Relaxed structures from a DFT study of these cases:
- MoCl5 adsorbed on a full inhibitor layer of aniline (bound by aniline + OH* → C6H6N* + H2O; 4.5 per nm²), less one molecule per cell, on amorphous Al2O3 with 7.2 OH per nm²
- the reaction [C6H6N]* + MoCl5 → Cl* + [C6H6N]MoCl4 at a full inhibitor layer of aniline (bound by aniline + OH* → C6H6N* + H2O; 4.5 per nm²), less one molecule per cell, on amorphous Al2O3 with 7.2 OH per nm²
- the reaction O-H* + MoCl5 → O-MoCl4* + HCl at a full inhibitor layer of aniline (bound by aniline + OH* → C6H6N* + H2O; 4.5 per nm²) on amorphous Al2O3 with 7.2 OH per nm²
- the reaction O-H* + MoCl5 → O-MoCl4* + HCl at a full inhibitor layer of aniline (bound by aniline + OH* → C6H6N* + H2O; 4.5 per nm²), less one molecule per cell, on amorphous Al2O3 with 7.2 OH per nm²
- the reaction [C6H6N]* + MoCl5 → Cl* + [C6H6N]MoCl4 at a full inhibitor layer of aniline (bound by aniline + OH* → C6H6N* + H2O; 4.5 per nm²) on amorphous Al2O3 with 7.2 OH per nm²
- MoCl5 adsorbed on a full inhibitor layer of aniline (bound by aniline + OH* → C6H6N* + H2O; 4.5 per nm²) on amorphous Al2O3 with 7.2 OH per nm²
- the reaction MoCl5 → MoCl4* + Cl* at a full inhibitor layer of aniline (bound by aniline + OH* → C6H6N* + H2O; 4.5 per nm²) on amorphous Al2O3 with 7.2 OH per nm²

They can include metastable forms and reference structures, such as a clean host or a free molecule. Learned potentials proposed many of the starting structures, and made any amorphous part.

A slab (Al36C24Cl5H34MoN4O57, net moment 1 μB), relaxed in r2SCAN+rVV10 with the first 52 atoms held:
161
Lattice="10.3634 0 0 -0.0736 10.699 0 0 0 32.5" pbc="T T F"
H 0.559 4.656 6
H 9.607 0.713 6.199
H 5.632 10.403 6.731
O 0.467 5.129 6.829
O 9.748 10.666 6.761
H 9.216 6.821 7.071
O 5.081 10.394 7.52
H 5.85 3.325 7.611
H 1.074 0.032 7.696
O 8.667 6.339 7.703
O 9.895 2.857 7.856
O 7.309 9.059 7.923
O 7.394 1.112 8.008
O 5.21 2.731 8.013
O 2.407 3.369 8.13
Al 9.449 4.684 8.081
Al 1.776 5.05 8.104
O 2.843 6.349 8.106
Al 8.641 10.293 8.097
O 1.708 0.529 8.281
Al 1.059 2.227 8.485
Al 5.694 1.061 8.626
O 7.882 4.029 8.639
O 9.609 8.793 8.656
Al 8.473 2.212 8.85
Al 5.698 9.097 8.78
Al 8.071 7.672 8.858
O 3.776 9.044 9.201
Al 3.864 3.176 9.336
O 0.419 4.942 9.326
O 9.387 0.712 9.424
Al 3.141 7.388 9.432
O 4.031 1.361 9.509
O 6.329 7.542 9.528
Al 2.936 10.63 9.5
O 5.972 10.427 9.972
Al 6.879 4.149 10.114
O 0.801 2.328 10.245
O 5.134 4.168 10.174
Al 10.305 8.272 10.16
O 1.593 7.613 10.329
O 9.011 7.104 10.36
O 7.605 2.534 10.503
O 2.728 4.054 10.619
Al 0.226 0.58 10.739
O 4.096 6.629 10.674
Al 0.954 4.024 10.781
O 1.936 10.629 10.955
O 7.274 5.504 11.122
Al 5.875 6.843 11.183
O 9.971 9.604 11.252
Al 4.009 4.947 11.604
Al 5.912 10.092 11.638
Al 8.88 5.934 11.679
O 10.021 4.569 11.877
Al 8.027 1.792 12.07
Al 2.011 7.274 12.089
O 9.723 1.266 12.23
O 6.408 8.436 12.216
O 4.419 10.483 12.511
O 6.914 0.52 12.584
O 2.495 5.646 12.578
O 5.252 5.961 12.612
O 0.303 7.452 12.673
Al 2.564 10.422 12.717
O 4.48 3.578 12.777
Al 10.099 9.141 12.897
O 7.689 3.164 13.091
O 2.717 8.568 13.083
O 2.425 1.384 13.439
O 8.621 5.919 13.486
Al 6.058 3.366 13.649
O 0.837 10.255 13.605
Al 9.65 4.315 13.715
Al 0.305 1.211 13.791
Al 3.571 2.575 13.927
O 0.453 2.975 13.916
Al 7.113 8.503 13.907
Al 5.398 0.213 14.019
O 8.857 8.584 13.976
Al 2.288 5.383 14.335
Al 5.178 6.12 14.324
O 5.225 1.915 14.396
O 0.556 5.469 14.43
Al 10.005 7.016 14.42
H 1.182 3.238 14.512
O 6.129 4.685 14.824
O 3.544 6.604 14.799
O 6.532 7.13 14.824
O 6.652 9.99 14.845
Al 2.894 8.331 14.938
O 9.252 1.155 15.031
O 2.824 3.818 14.981
O 3.89 9.957 14.965
Al 7.687 5.589 15.059
O 8.719 4.077 15.293
O 1.068 7.978 15.252
Al 8.046 0.079 15.794
O 8.945 6.618 15.905
H 3.83 10.354 15.852
H 6.641 2.097 16.182
H 1.047 7.687 16.179
Al 9.021 2.633 16.252
H 8.681 7.302 16.536
N 7.37 1.636 16.739
Cl 0.965 1.993 16.703
N 3.235 8.104 16.875
Cl 4.062 1.682 17.024
H 3.677 7.195 17.022
N 8.879 9.701 16.965
H 9.855 9.978 17.021
Mo 2.781 3.644 17.223
H 6.653 8.212 17.176
H 2.018 10.425 17.185
Cl 1.384 5.566 17.332
Cl 4.661 5.091 17.478
H 9.414 4.579 17.794
N 9.298 3.574 17.92
C 7.36 8.09 17.993
C 8.57 8.815 17.984
C 6.841 1.59 18.093
C 2.958 8.683 18.055
C 2.325 9.949 18.109
H 6.513 10.165 18.093
H 6.815 3.718 18.358
C 6.498 0.375 18.665
H 9.332 1.057 18.763
C 6.601 2.759 18.807
H 6.115 6.685 19.013
C 7.054 7.223 19.037
C 9.467 8.587 19.044
H 0.048 9.119 19.057
C 9.553 3.182 19.171
H 1.732 0.864 19.337
H 3.696 7.038 19.252
C 3.274 8.036 19.286
C 2.1 10.575 19.319
C 9.504 1.804 19.529
Cl 2.557 3.39 19.522
H 9.941 5.171 19.913
C 5.986 0.31 19.952
C 6.062 2.703 20.083
C 7.938 7.036 20.091
C 9.151 7.721 20.077
C 9.84 4.13 20.194
H 5.655 10.042 20.37
C 3.012 8.66 20.482
C 2.444 9.942 20.51
H 5.854 3.627 20.61
C 5.772 1.478 20.672
C 9.637 1.421 20.842
H 7.695 6.356 20.898
H 9.869 7.582 20.879
H 9.566 0.37 21.096
H 3.251 8.155 21.411
C 9.966 3.727 21.505
H 2.263 10.441 21.455
H 5.353 1.438 21.67
C 9.853 2.377 21.841
H 10.171 4.462 22.275
H 9.947 2.066 22.875

A slab (Al36C24Cl5H34MoN4O57, net moment 1 μB), relaxed in r2SCAN+rVV10 with the first 52 atoms held:
161
Lattice="10.3634 0 0 -0.0736 10.699 0 0 0 32.5" pbc="T T F"
H 0.559 4.656 6
H 9.607 0.713 6.199
H 5.632 10.403 6.731
O 0.467 5.129 6.829
O 9.748 10.666 6.761
H 9.216 6.821 7.071
O 5.081 10.394 7.52
H 5.85 3.325 7.611
H 1.074 0.032 7.696
O 8.667 6.339 7.703
O 9.895 2.857 7.856
O 7.309 9.059 7.923
O 7.394 1.112 8.008
O 5.21 2.731 8.013
O 2.407 3.369 8.13
Al 9.449 4.684 8.081
Al 1.776 5.05 8.104
O 2.843 6.349 8.106
Al 8.641 10.293 8.097
O 1.708 0.529 8.281
Al 1.059 2.227 8.485
Al 5.694 1.061 8.626
O 7.882 4.029 8.639
O 9.609 8.793 8.656
Al 8.473 2.212 8.85
Al 5.698 9.097 8.78
Al 8.071 7.672 8.858
O 3.776 9.044 9.201
Al 3.864 3.176 9.336
O 0.419 4.942 9.326
O 9.387 0.712 9.424
Al 3.141 7.388 9.432
O 4.031 1.361 9.509
O 6.329 7.542 9.528
Al 2.936 10.63 9.5
O 5.972 10.427 9.972
Al 6.879 4.149 10.114
O 0.801 2.328 10.245
O 5.134 4.168 10.174
Al 10.305 8.272 10.16
O 1.593 7.613 10.329
O 9.011 7.104 10.36
O 7.605 2.534 10.503
O 2.728 4.054 10.619
Al 0.226 0.58 10.739
O 4.096 6.629 10.674
Al 0.954 4.024 10.781
O 1.936 10.629 10.955
O 7.274 5.504 11.122
Al 5.875 6.843 11.183
O 9.971 9.604 11.252
Al 4.009 4.947 11.604
Al 5.885 10.072 11.639
Al 8.893 5.925 11.713
O 10.054 4.536 11.952
Al 8.104 1.861 12.063
Al 2.058 7.323 12.08
O 9.787 1.306 12.217
O 6.42 8.453 12.209
O 7.018 0.527 12.487
O 2.5 5.664 12.552
O 5.226 5.985 12.666
O 0.347 7.447 12.731
O 2.891 8.636 12.749
Al 2.595 10.355 12.666
O 4.529 10.619 12.713
O 4.475 3.584 12.775
Al 10.114 9.126 12.893
O 7.622 3.14 13.143
O 2.346 1.378 13.285
O 8.631 5.928 13.515
O 0.898 10.174 13.631
Al 6.026 3.523 13.705
Al 5.843 0.515 13.849
Al 0.382 1.183 13.768
Al 3.567 2.473 13.812
Al 9.679 4.324 13.835
Al 7.117 8.548 13.912
O 8.871 8.594 13.988
Al 2.244 5.314 14.24
O 0.175 2.845 14.378
Al 5.097 6.238 14.394
O 5.25 2.018 14.46
O 0.555 5.467 14.53
Al 10.031 7.033 14.484
O 2.604 3.649 14.751
O 6.506 7.206 14.823
O 6.675 10.062 14.837
O 9.258 0.839 14.905
H 1.685 3.258 14.885
O 6.052 4.795 14.915
O 3.42 6.386 15.035
H 1.411 8.69 14.962
Al 7.663 5.677 15.116
O 8.629 4.153 15.364
O 1.136 7.873 15.414
H 3.466 0.002 15.622
H 1.04 0.359 15.813
Al 9.207 2.495 15.764
Al 8.035 10.664 15.933
H 6.746 2.016 16.029
O 8.913 6.734 15.953
C 3.088 0.768 16.299
C 1.72 0.98 16.382
H 8.714 7.62 16.369
Al 2.541 7.129 16.5
H 9.878 9.415 16.517
N 7.515 1.687 16.615
H 0.494 5.978 16.95
N 8.935 9.352 16.909
H 5.027 1.332 17.031
C 3.965 1.471 17.115
H 6.38 4.037 17.155
C 1.197 1.916 17.299
N 10.257 2.308 17.274
N 1.421 5.948 17.368
O 2.805 8.604 17.51
Cl 4.706 6.601 17.562
C 7.246 2.224 17.925
Cl 5.758 9.67 17.892
C 6.68 3.496 18.047
C 3.445 2.243 18.146
H 10.04 2.888 18.078
C 2.083 2.402 18.281
C 9.092 9.272 18.326
H 0.333 0.076 18.423
H 9.523 5.297 18.512
C 1.313 5.39 18.615
H 7.664 7.688 18.59
H 4.115 2.691 18.87
Mo 3.956 8.707 18.901
H 7.963 0.521 19.011
C 9.991 10.112 18.996
C 7.553 1.516 19.082
H 1.665 2.923 19.126
C 0.031 5.092 19.129
H 3.42 5.288 19.069
C 8.333 8.382 19.086
C 6.445 4.047 19.301
H 5.998 5.032 19.373
C 2.424 5.119 19.445
H 1.038 8.892 20.146
Cl 3.525 10.569 20.142
C 7.31 2.065 20.334
C 10.236 4.586 20.405
Cl 1.849 7.863 20.359
C 10.028 10.158 20.388
C 6.757 3.334 20.452
C 8.397 8.403 20.478
Cl 5.049 7.54 20.581
C 2.252 4.626 20.727
H 9.237 4.374 20.767
H 0.395 0.172 20.875
H 7.789 7.708 21.042
C 9.208 9.313 21.138
H 7.546 1.481 21.216
C 0.982 4.354 21.223
H 3.128 4.441 21.339
H 6.562 3.762 21.429
H 0.851 3.966 22.226
H 9.235 9.342 22.22

A slab (Al36C24Cl4H33MoN4O57, net moment 1 μB), relaxed in r2SCAN+rVV10 with the first 52 atoms held:
159
Lattice="10.3634 0 0 -0.0736 10.699 0 0 0 32.5" pbc="T T F"
H 0.559 4.656 6
H 9.607 0.713 6.199
H 5.632 10.403 6.731
O 0.467 5.129 6.829
O 9.748 10.666 6.761
H 9.216 6.821 7.071
O 5.081 10.394 7.52
H 5.85 3.325 7.611
H 1.074 0.032 7.696
O 8.667 6.339 7.703
O 9.895 2.857 7.856
O 7.309 9.059 7.923
O 7.394 1.112 8.008
O 5.21 2.731 8.013
O 2.407 3.369 8.13
Al 9.449 4.684 8.081
Al 1.776 5.05 8.104
O 2.843 6.349 8.106
Al 8.641 10.293 8.097
O 1.708 0.529 8.281
Al 1.059 2.227 8.485
Al 5.694 1.061 8.626
O 7.882 4.029 8.639
O 9.609 8.793 8.656
Al 8.473 2.212 8.85
Al 5.698 9.097 8.78
Al 8.071 7.672 8.858
O 3.776 9.044 9.201
Al 3.864 3.176 9.336
O 0.419 4.942 9.326
O 9.387 0.712 9.424
Al 3.141 7.388 9.432
O 4.031 1.361 9.509
O 6.329 7.542 9.528
Al 2.936 10.63 9.5
O 5.972 10.427 9.972
Al 6.879 4.149 10.114
O 0.801 2.328 10.245
O 5.134 4.168 10.174
Al 10.305 8.272 10.16
O 1.593 7.613 10.329
O 9.011 7.104 10.36
O 7.605 2.534 10.503
O 2.728 4.054 10.619
Al 0.226 0.58 10.739
O 4.096 6.629 10.674
Al 0.954 4.024 10.781
O 1.936 10.629 10.955
O 7.274 5.504 11.122
Al 5.875 6.843 11.183
O 9.971 9.604 11.252
Al 4.009 4.947 11.604
Al 5.882 10.076 11.639
Al 8.897 5.925 11.713
O 10.055 4.53 11.952
Al 8.105 1.861 12.063
Al 2.048 7.312 12.077
O 9.788 1.301 12.224
O 6.41 8.455 12.197
O 7.017 0.528 12.488
O 2.502 5.659 12.555
O 5.21 5.985 12.676
O 0.322 7.432 12.69
Al 2.6 10.344 12.671
O 4.53 10.611 12.726
O 4.477 3.57 12.775
O 2.877 8.623 12.757
Al 10.109 9.119 12.881
O 7.624 3.132 13.15
O 2.352 1.352 13.321
O 8.624 5.911 13.514
O 0.895 10.159 13.635
Al 6.027 3.513 13.715
Al 0.384 1.174 13.776
Al 3.578 2.458 13.819
Al 9.675 4.321 13.841
Al 5.853 0.511 13.861
Al 7.104 8.55 13.9
O 8.854 8.585 13.948
Al 2.248 5.281 14.233
O 0.191 2.848 14.377
Al 5.084 6.23 14.418
Al 9.975 7.028 14.438
O 5.251 2.008 14.477
O 0.561 5.487 14.518
O 2.603 3.627 14.749
O 6.498 7.203 14.789
H 1.306 8.788 14.844
O 6.697 10.066 14.843
O 9.316 0.832 14.943
H 1.678 3.238 14.873
O 6.045 4.784 14.92
Al 7.643 5.67 15.143
O 3.396 6.36 15.087
O 1.048 7.969 15.314
O 8.636 4.146 15.373
Al 9.247 2.498 15.794
H 3.581 0.08 15.856
O 8.9 6.737 15.922
H 1.142 0.446 15.958
Al 8.075 10.642 15.952
H 6.792 2.02 16.145
Al 2.302 7.142 16.347
H 8.726 7.626 16.344
C 3.179 0.867 16.494
C 1.81 1.071 16.539
H 9.93 9.425 16.472
N 7.599 1.666 16.661
H 0.379 5.8 16.849
N 8.997 9.333 16.874
H 5.096 1.476 17.253
C 4.03 1.611 17.304
N 10.33 2.443 17.302
N 1.277 5.984 17.284
C 1.262 2.051 17.402
H 6.337 3.884 17.418
O 3.088 8.299 17.39
Cl 5.413 6.514 17.589
C 7.442 2.136 18.013
Cl 5.934 9.84 17.956
H 10.082 3.06 18.07
C 6.776 3.339 18.248
C 3.485 2.441 18.279
H 7.559 7.633 18.346
C 9.196 9.016 18.256
C 2.124 2.62 18.366
H 0.589 10.244 18.485
H 9.456 5.292 18.601
C 1.213 5.682 18.626
Mo 4.336 8.45 18.682
H 8.527 0.513 18.922
C 8.347 8.12 18.904
H 4.138 2.942 18.983
H 3.324 5.88 18.989
C 10.263 9.563 18.975
C 7.988 1.438 19.086
H 1.699 3.251 19.135
C -0.006 5.286 19.208
C 2.354 5.706 19.443
C 6.637 3.822 19.544
H 6.11 4.757 19.704
Cl 3.324 10.134 19.862
C 8.515 7.832 20.251
C 0.065 9.267 20.323
C 7.842 1.921 20.379
C 10.296 4.918 20.54
C 7.159 3.109 20.616
Cl 4.99 7.464 20.635
H 7.844 7.126 20.726
C 2.278 5.351 20.783
H 0.89 9.713 20.862
H 9.345 4.612 20.956
C 9.548 8.413 20.973
H 8.264 1.355 21.201
C 1.073 4.945 21.342
H 3.178 5.368 21.386
H 7.036 3.477 21.628
H 9.685 8.18 22.022
H 1.02 4.652 22.383

A slab (Al36C24H34N4O57), relaxed in r2SCAN+rVV10 with the first 52 atoms held:
155
Lattice="10.3634 0 0 -0.0736 10.699 0 0 0 30" pbc="T T F"
H 0.559 4.656 6
H 9.607 0.713 6.199
H 5.632 10.403 6.731
O 0.467 5.129 6.829
O 9.748 10.666 6.761
H 9.216 6.821 7.071
O 5.081 10.394 7.52
H 5.85 3.325 7.611
H 1.074 0.032 7.696
O 8.667 6.339 7.703
O 9.895 2.857 7.856
O 7.309 9.059 7.923
O 7.394 1.112 8.008
O 5.21 2.731 8.013
O 2.407 3.369 8.13
Al 9.449 4.684 8.081
Al 1.776 5.05 8.104
O 2.843 6.349 8.106
Al 8.641 10.293 8.097
O 1.708 0.529 8.281
Al 1.059 2.227 8.485
Al 5.694 1.061 8.626
O 7.882 4.029 8.639
O 9.609 8.793 8.656
Al 8.473 2.212 8.85
Al 5.698 9.097 8.78
Al 8.071 7.672 8.858
O 3.776 9.044 9.201
Al 3.864 3.176 9.336
O 0.419 4.942 9.326
O 9.387 0.712 9.424
Al 3.141 7.388 9.432
O 4.031 1.361 9.509
O 6.329 7.542 9.528
Al 2.936 10.63 9.5
O 5.972 10.427 9.972
Al 6.879 4.149 10.114
O 0.801 2.328 10.245
O 5.134 4.168 10.174
Al 10.305 8.272 10.16
O 1.593 7.613 10.329
O 9.011 7.104 10.36
O 7.605 2.534 10.503
O 2.728 4.054 10.619
Al 0.226 0.58 10.739
O 4.096 6.629 10.674
Al 0.954 4.024 10.781
O 1.936 10.629 10.955
O 7.274 5.504 11.122
Al 5.875 6.843 11.183
O 9.971 9.604 11.252
Al 4.009 4.947 11.604
Al 5.869 10.112 11.64
Al 8.896 5.928 11.699
O 10.047 4.524 11.945
Al 8.012 1.806 12.085
Al 1.995 7.271 12.082
O 9.74 1.316 12.236
O 6.365 8.457 12.218
O 4.378 10.547 12.509
O 6.869 0.55 12.577
O 2.487 5.657 12.563
O 5.243 5.957 12.618
O 0.267 7.403 12.634
O 4.508 3.546 12.738
Al 2.541 10.393 12.68
Al 10.095 9.104 12.892
O 2.718 8.551 13.068
O 7.637 3.117 13.172
O 2.317 1.397 13.367
O 8.603 5.898 13.5
O 0.865 10.21 13.547
Al 6.007 3.367 13.724
Al 0.377 1.178 13.755
Al 3.504 2.577 13.829
Al 9.66 4.328 13.801
Al 7.086 8.531 13.909
O 8.831 8.568 13.944
Al 5.403 0.232 14.024
Al 2.264 5.367 14.309
Al 5.143 6.167 14.321
O 0.307 2.89 14.385
Al 9.952 7 14.421
O 5.106 1.916 14.485
O 0.54 5.475 14.492
H 1.263 3.254 14.656
O 2.633 3.746 14.763
O 6.506 7.153 14.817
O 6.692 10.039 14.821
O 6.044 4.717 14.892
O 3.504 6.588 14.851
O 4.065 9.839 14.934
O 9.408 0.913 15.025
Al 2.846 8.33 14.952
Al 7.647 5.613 15.104
O 0.984 7.972 15.152
O 8.657 4.12 15.339
Al 8.097 0.021 15.832
H 6.748 2.067 15.919
Al 9.227 2.537 15.919
O 8.884 6.698 15.918
H 4.283 9.784 15.881
H 1.91 1.662 16.075
H 0.893 8.017 16.115
H 8.593 7.521 16.349
N 7.473 1.708 16.538
N 2.897 8.613 16.832
H 4.051 0.951 17.015
H 3.116 5.934 17.019
H 5.699 3.585 17.144
N 8.551 9.472 17.052
H 2.728 9.58 17.104
C 2.017 1.595 17.151
H 9.535 9.43 17.295
N 10.166 2.563 17.479
H 5.936 9.85 17.504
C 3.229 1.182 17.689
C 2.586 6.399 17.839
C 7.063 2.086 17.86
C 2.432 7.799 17.86
C 0.966 2.03 17.98
C 6.14 3.122 18.021
C 7.763 8.821 18.015
C 6.391 9.083 18.127
H 9.609 2.938 18.24
H 2.251 4.532 18.822
H 9.383 7.635 18.79
H 8.328 0.674 18.873
C 2.119 5.608 18.879
C 8.323 7.858 18.866
C 7.615 1.481 18.989
C 1.796 8.36 18.987
H 1.678 9.44 19.04
C 3.429 1.113 19.062
C 5.609 8.405 19.051
H 4.552 8.632 19.121
C 5.781 3.554 19.291
C 1.177 1.936 19.372
H 5.06 4.357 19.393
H 4.383 0.801 19.467
C 7.536 7.183 19.786
C 2.378 1.485 19.896
C 6.173 7.446 19.885
H 0.378 2.25 20.038
C 1.504 6.179 19.989
C 1.358 7.562 20.034
C 7.249 1.918 20.256
C 6.338 2.957 20.415
H 7.995 6.435 20.424
H 5.557 6.917 20.601
H 1.153 5.558 20.804
H 0.883 8.03 20.889
H 2.501 1.436 20.972
H 7.678 1.433 21.125
H 6.056 3.29 21.406

A slab (Al36C18ClH28N3O57), relaxed in r2SCAN+rVV10 with the first 52 atoms held:
143
Lattice="10.3634 0 0 -0.0736 10.699 0 0 0 32.5" pbc="T T F"
H 0.559 4.656 6
H 9.607 0.713 6.199
H 5.632 10.403 6.731
O 0.467 5.129 6.829
O 9.748 10.666 6.761
H 9.216 6.821 7.071
O 5.081 10.394 7.52
H 5.85 3.325 7.611
H 1.074 0.032 7.696
O 8.667 6.339 7.703
O 9.895 2.857 7.856
O 7.309 9.059 7.923
O 7.394 1.112 8.008
O 5.21 2.731 8.013
O 2.407 3.369 8.13
Al 9.449 4.684 8.081
Al 1.776 5.05 8.104
O 2.843 6.349 8.106
Al 8.641 10.293 8.097
O 1.708 0.529 8.281
Al 1.059 2.227 8.485
Al 5.694 1.061 8.626
O 7.882 4.029 8.639
O 9.609 8.793 8.656
Al 8.473 2.212 8.85
Al 5.698 9.097 8.78
Al 8.071 7.672 8.858
O 3.776 9.044 9.201
Al 3.864 3.176 9.336
O 0.419 4.942 9.326
O 9.387 0.712 9.424
Al 3.141 7.388 9.432
O 4.031 1.361 9.509
O 6.329 7.542 9.528
Al 2.936 10.63 9.5
O 5.972 10.427 9.972
Al 6.879 4.149 10.114
O 0.801 2.328 10.245
O 5.134 4.168 10.174
Al 10.305 8.272 10.16
O 1.593 7.613 10.329
O 9.011 7.104 10.36
O 7.605 2.534 10.503
O 2.728 4.054 10.619
Al 0.226 0.58 10.739
O 4.096 6.629 10.674
Al 0.954 4.024 10.781
O 1.936 10.629 10.955
O 7.274 5.504 11.122
Al 5.875 6.843 11.183
O 9.971 9.604 11.252
Al 4.009 4.947 11.604
Al 5.873 10.101 11.633
Al 8.896 5.931 11.701
O 10.057 4.541 11.946
Al 8.009 1.807 12.085
Al 1.997 7.276 12.091
O 9.736 1.321 12.222
O 6.374 8.449 12.207
O 4.383 10.537 12.495
O 6.871 0.539 12.577
O 2.5 5.664 12.579
O 5.239 5.963 12.627
O 0.271 7.407 12.643
O 4.501 3.547 12.731
Al 2.546 10.399 12.678
Al 10.105 9.109 12.896
O 2.714 8.559 13.084
O 7.614 3.115 13.16
O 2.333 1.399 13.363
O 8.619 5.902 13.509
O 0.861 10.233 13.544
Al 0.389 1.21 13.731
Al 5.997 3.375 13.715
Al 3.509 2.581 13.835
Al 9.705 4.353 13.806
Al 7.091 8.512 13.892
Al 5.423 0.238 13.995
O 8.835 8.579 13.95
O 0.352 2.923 14.305
Al 2.29 5.368 14.327
Al 5.132 6.166 14.337
Al 9.957 7.018 14.445
O 5.115 1.914 14.47
O 0.567 5.504 14.516
H 1.278 3.253 14.641
O 2.681 3.757 14.795
O 6.51 7.144 14.807
O 6.697 10.017 14.807
O 6.042 4.712 14.897
O 3.499 6.611 14.895
O 4.09 9.85 14.924
O 9.393 0.978 14.977
Al 2.833 8.359 14.978
Al 7.643 5.602 15.091
O 0.967 8.022 15.157
O 8.667 4.105 15.321
Al 8.129 0.008 15.751
H 6.764 2.061 15.907
Al 9.155 2.535 15.944
O 8.885 6.655 15.924
H 4.348 9.847 15.857
H 0.796 8.27 16.075
N 7.471 1.669 16.53
H 8.629 7.386 16.504
N 2.855 8.732 16.842
H 1.913 6.188 16.939
H 4.909 2.176 17.032
N 8.729 9.598 17.017
H 6.136 8.956 17.059
H 3.022 9.691 17.128
H 9.684 9.797 17.297
Cl 0.209 2.544 17.537
C 6.822 1.571 17.811
C 5.451 1.825 17.905
C 1.939 6.709 17.888
C 6.709 8.539 17.88
C 2.404 8.035 17.957
C 8.082 8.82 17.981
H 5.017 7.528 18.707
C 6.079 7.722 18.808
H 8.588 0.982 18.879
C 7.524 1.164 18.942
H 1.153 5.02 18.926
C 1.512 6.038 19.026
C 8.797 8.249 19.042
C 4.787 1.645 19.111
H 9.864 8.436 19.13
H 3.726 1.86 19.169
C 2.406 8.649 19.225
H 2.774 9.668 19.31
C 6.799 7.16 19.857
C 8.159 7.433 19.964
C 6.848 0.974 20.14
C 5.48 1.204 20.232
C 1.535 6.655 20.27
C 1.986 7.969 20.356
H 6.306 6.519 20.577
H 8.742 6.997 20.768
H 7.401 0.635 21.008
H 4.963 1.049 21.17
H 1.207 6.124 21.155
H 2.014 8.473 21.316
